Relaxed surfaces of YVO3 (Pnma)

Miller indices refer to the conventional cell with roughly a = 5.6 Å, b = 7.5 Å, c = 5.3 Å. A slab's termination, or an adsorbate's site, needn't be the most stable one. Unless it was free, the lattice is the bulk crystal's, which may come from another functional.

A (100) slab with H added as an adsorbate (1 H, 24 O, 8 V and 8 Y atoms, net moment 17 μB), relaxed in r2SCAN+U with the first 12 atoms held:
41
Lattice="5.2728 0 0 0 7.5335 0 0 0 25.9722" pbc="T T F"
O 1.768 3.929 6.62
O 1.769 7.374 6.62
O 4.726 5.652 7.158
Y 2.542 1.885 7.274
V 0.124 3.883 7.509
V 0.124 7.42 7.509
O 0.432 1.884 7.682
Y 2.628 5.652 7.792
O 3.688 0.417 8.573
O 3.687 3.352 8.573
O 0.967 4.191 9.282
O 0.967 7.111 9.281
Y 5.084 1.885 9.896
O 3.209 5.654 10.034
V 2.6 3.786 10.301
V 2.604 7.518 10.305
O 1.993 1.882 10.501
Y 0.053 5.658 10.765
O 4.188 0.437 11.421
O 4.18 3.339 11.407
O 1.539 4.189 12.059
O 1.553 7.113 12.08
Y 2.693 1.889 12.707
O 4.623 5.66 12.947
V 5.249 0.021 13.2
V 5.219 3.746 13.175
O 0.597 1.884 13.482
Y 2.44 5.623 13.559
O 3.626 0.489 14.24
O 3.591 3.317 14.205
O 1.018 4.19 14.879
O 1.086 7.11 14.935
Y 5.202 1.932 15.691
O 3.227 5.674 15.697
V 2.778 3.752 16.019
V 2.845 7.514 15.981
Y 0.017 5.592 16.27
O 2.085 1.8 16.597
O 4.425 0.175 16.927
O 4.477 3.581 16.964
H 2.222 1.825 17.552

A (100) slab with H added as an adsorbate (1 H, 24 O, 8 V and 8 Y atoms, net moment 17 μB), relaxed in r2SCAN+U with the first 12 atoms held:
41
Lattice="5.2728 0 0 0 7.5335 0 0 0 25.9722" pbc="T T F"
O 1.768 3.929 6.62
O 1.769 7.374 6.62
O 4.726 5.652 7.158
Y 2.542 1.885 7.274
V 0.124 3.883 7.509
V 0.124 7.42 7.509
O 0.432 1.884 7.682
Y 2.628 5.652 7.792
O 3.688 0.417 8.573
O 3.687 3.352 8.573
O 0.967 4.191 9.282
O 0.967 7.111 9.281
Y 5.083 1.889 9.895
O 3.208 5.653 10.034
V 2.604 3.789 10.309
V 2.6 7.522 10.297
O 1.993 1.891 10.5
Y 0.053 5.652 10.763
O 4.179 0.437 11.403
O 4.187 3.337 11.423
O 1.551 4.195 12.083
O 1.538 7.127 12.06
Y 2.686 1.885 12.706
O 4.624 5.647 12.942
V 5.214 0.026 13.175
V 5.245 3.751 13.204
O 0.592 1.885 13.486
Y 2.443 5.694 13.552
O 3.581 0.441 14.2
O 3.627 3.271 14.243
O 1.083 4.183 14.946
O 1.013 7.107 14.888
Y 5.203 1.843 15.699
O 3.24 5.631 15.673
V 2.772 0.009 16.029
V 2.832 3.792 15.973
Y 0.015 5.716 16.285
O 2.088 1.96 16.602
O 4.41 3.598 16.92
O 4.465 0.192 16.97
H 2.242 1.944 17.554

A (100) slab with H added as an adsorbate (1 H, 24 O, 8 V and 8 Y atoms, net moment 17 μB), relaxed in r2SCAN+U with the first 12 atoms held:
41
Lattice="5.2728 0 0 0 7.5335 0 0 0 25.9722" pbc="T T F"
O 1.768 3.929 6.62
O 1.769 7.374 6.62
O 4.726 5.652 7.158
Y 2.542 1.885 7.274
V 0.124 3.883 7.509
V 0.124 7.42 7.509
O 0.432 1.884 7.682
Y 2.628 5.652 7.792
O 3.688 0.417 8.573
O 3.687 3.352 8.573
O 0.967 4.191 9.282
O 0.967 7.111 9.281
Y 5.084 1.889 9.902
O 3.209 5.654 10.036
V 2.606 3.784 10.308
V 2.6 7.53 10.296
O 1.989 1.892 10.524
Y 0.051 5.649 10.757
O 4.172 0.441 11.415
O 4.186 3.337 11.429
O 1.534 7.118 12.034
O 1.554 4.205 12.058
Y 2.701 1.887 12.749
O 4.635 5.645 12.96
V 5.228 0.027 13.175
V 5.262 3.754 13.198
O 0.591 1.887 13.489
Y 2.448 5.711 13.478
O 3.613 0.376 14.229
O 3.657 3.298 14.242
O 1.059 7.044 14.83
O 1.208 4.306 14.862
Y 5.177 1.808 15.736
V 2.692 3.631 15.968
V 2.712 7.527 16.013
O 2.134 1.88 16.233
Y 0.1 5.69 16.306
O 4.413 3.734 16.781
O 4.506 0.065 16.91
O 2.264 5.683 17.055
H 2.69 5.679 17.92

A (100) slab with H added as an adsorbate (1 H, 24 O, 8 V and 8 Y atoms, net moment 15 μB), relaxed in r2SCAN+U with the first 12 atoms held:
41
Lattice="5.2728 0 0 0 7.5335 0 0 0 25.9722" pbc="T T F"
O 1.768 3.929 6.62
O 1.769 7.374 6.62
O 4.726 5.652 7.158
Y 2.542 1.885 7.274
V 0.124 3.883 7.509
V 0.124 7.42 7.509
O 0.432 1.884 7.682
Y 2.628 5.652 7.792
O 3.688 0.417 8.573
O 3.687 3.352 8.573
O 0.967 4.191 9.282
O 0.967 7.111 9.281
Y 5.083 1.886 9.897
O 3.207 5.652 10.034
V 2.6 3.786 10.306
V 2.603 7.521 10.305
O 1.992 1.886 10.51
Y 0.054 5.655 10.754
O 4.186 0.433 11.405
O 4.178 3.338 11.416
O 1.541 4.185 12.075
O 1.55 7.115 12.068
Y 2.68 1.9 12.726
O 4.632 5.646 12.933
V 5.234 0.012 13.169
V 5.22 3.758 13.181
O 0.557 1.887 13.448
Y 2.465 5.655 13.56
O 3.602 0.42 14.174
O 3.589 3.338 14.235
O 1.051 4.183 14.907
O 1.046 7.1 14.917
Y 5.249 1.875 15.671
O 3.171 5.674 15.693
V 2.775 0.118 15.945
V 2.683 3.754 16.051
O 2.074 1.89 16.248
Y 5.262 5.667 16.296
O 4.405 0.189 16.86
O 4.203 3.586 16.853
H 1.615 4.373 17.317

A (100) slab with H added as an adsorbate (1 H, 24 O, 8 V and 8 Y atoms, net moment 17 μB), relaxed in r2SCAN+U with the first 12 atoms held:
41
Lattice="5.2728 0 0 0 7.5335 0 0 0 25.9722" pbc="T T F"
O 1.768 3.929 6.62
O 1.769 7.374 6.62
O 4.726 5.652 7.158
Y 2.542 1.885 7.274
V 0.124 3.883 7.509
V 0.124 7.42 7.509
O 0.432 1.884 7.682
Y 2.628 5.652 7.792
O 3.688 0.417 8.573
O 3.687 3.352 8.573
O 0.967 4.191 9.282
O 0.967 7.111 9.281
Y 5.089 1.888 9.892
O 3.211 5.653 10.034
V 2.603 3.789 10.305
V 2.602 7.516 10.304
O 1.997 1.885 10.509
Y 0.057 5.646 10.763
O 4.187 0.436 11.404
O 4.186 3.343 11.402
O 1.555 4.2 12.078
O 1.557 7.103 12.075
Y 2.7 1.895 12.714
O 4.62 5.665 12.961
V 5.235 0.02 13.151
V 5.217 3.751 13.176
O 0.579 1.882 13.42
Y 2.449 5.642 13.598
O 3.621 0.446 14.226
O 3.613 3.364 14.222
O 0.952 4.179 14.916
O 1.038 7.149 14.905
Y 0.003 1.817 15.625
O 3.097 5.67 15.788
V 2.75 0.118 16.011
V 2.652 3.642 15.971
Y 5.181 5.717 16.168
O 2.045 1.816 16.431
O 4.428 0.184 16.903
O 4.535 3.544 17.09
H 4.396 3.197 17.975

A (100) slab (24 O, 8 V and 8 Y atoms, net moment 16 μB), relaxed in r2SCAN+U with the first 12 atoms held:
40
Lattice="5.2728 0 0 0 7.5335 0 0 0 25.9722" pbc="T T F"
O 1.768 3.929 6.62
O 1.769 7.374 6.62
O 4.726 5.652 7.158
Y 2.542 1.885 7.274
V 0.124 3.883 7.509
V 0.124 7.42 7.509
O 0.432 1.884 7.682
Y 2.628 5.652 7.792
O 3.688 0.417 8.573
O 3.687 3.352 8.573
O 0.967 4.191 9.282
O 0.967 7.111 9.281
Y 5.087 1.885 9.894
O 3.209 5.651 10.036
V 2.603 3.787 10.302
V 2.603 7.515 10.302
O 1.999 1.885 10.502
Y 0.054 5.651 10.767
O 4.188 0.429 11.405
O 4.188 3.341 11.405
O 1.552 4.195 12.071
O 1.551 7.108 12.071
Y 2.69 1.884 12.709
O 4.635 5.651 12.974
V 5.239 0.02 13.173
V 5.239 3.748 13.174
O 0.573 1.884 13.439
Y 2.45 5.651 13.582
O 3.603 0.425 14.195
O 3.604 3.343 14.195
O 1.05 4.182 14.904
O 1.049 7.117 14.903
Y 5.26 1.884 15.683
O 3.067 5.65 15.796
V 2.758 0.115 15.966
V 2.757 3.651 15.965
Y 5.177 5.65 16.203
O 2.087 1.883 16.317
O 4.402 0.163 16.857
O 4.402 3.604 16.857
